Crystal record: Ba3SrSiGe3 (Pmm2)

Ba3SrSiGe3 was built from Sr4SiGe3 (Pmm2; itself a constructed crystal) by replacing 75% of the Sr by Ba in an ordered pattern.

Structure relaxed by r2SCAN in our DFT code. Relaxed separately: the hybrid HSE06 (our DFT code) and PBEsol (our DFT code).

Computing times, on virtual CPUs of a shared Intel Xeon server
Method | k-points | One run
r2SCAN (our DFT code) | 9×8×4 | 4.3 min on 2 CPUs
PBEsol (our DFT code) | 9×8×4 | 4.4 min on 1 CPU
r2SCAN+D3(BJ)-ATM (our DFT code) | 9×8×4 | 8.1 min on 1 CPU
MS-B86bl (VASP) | 9×8×4 | not given
HSE06 (our DFT code) | 7×7×3 | 3.1 min on 6 CPUs
HSE12s+SOC (our DFT code) | 7×7×3 | 9.9 min on 16 CPUs
One run is the wall time to compute the 8-atom cell from scratch, at fixed geometry with those k-points, plus any analysis of its bands, orbitals and charges, which differs between methods.

HSE06 tends to make a metal's bands too wide and its moments too large, so a GGA is often nearer to measurement. The density of states is a broadened average over interpolated bands, and can be 20% or more from the value at the Fermi level itself.

The crystal is orthorhombic, Pmm2 (No. 25), with a = 4.246 Å, b = 5.016 Å, c = 11.920 Å. Its sites are Si 1d (1/2, 1/2, 0.9318); Ge 1a (0, 0, 0.2948), 1b (0, 1/2, 0.8071), 1c (1/2, 0, 0.4247); Sr 1a (0, 0, 0.9966); Ba 1b (0, 1/2, 0.5002), 1c (1/2, 0, 0.7280), 1d (1/2, 1/2, 0.2211).

At 0 K, r2SCAN finds no imaginary vibration at the zone centre. Its r2SCAN energy of mixing from Sr4SiGe3 and Ba4SiGe3 in the Pmm2 structure is +9 meV/atom.

Formation energy (eV/atom): r2SCAN gives −0.663, HSE06 gives −0.600, PBEsol gives −0.611
Volume per atom (Å³): r2SCAN gives 31.74, HSE06 gives 31.76, PBEsol gives 30.35
Bulk modulus (GPa): PBEsol gives 36
Density of states within 0.4 eV of E_F (states/eV per atom): r2SCAN gives 0.35, HSE06 gives 0.31, PBEsol gives 0.43
Shear modulus (GPa): PBEsol gives 21
Debye temperature from elasticity (K): PBEsol gives 217

It has no band gap in r2SCAN. It has none in HSE06 or HSE12s+SOC either.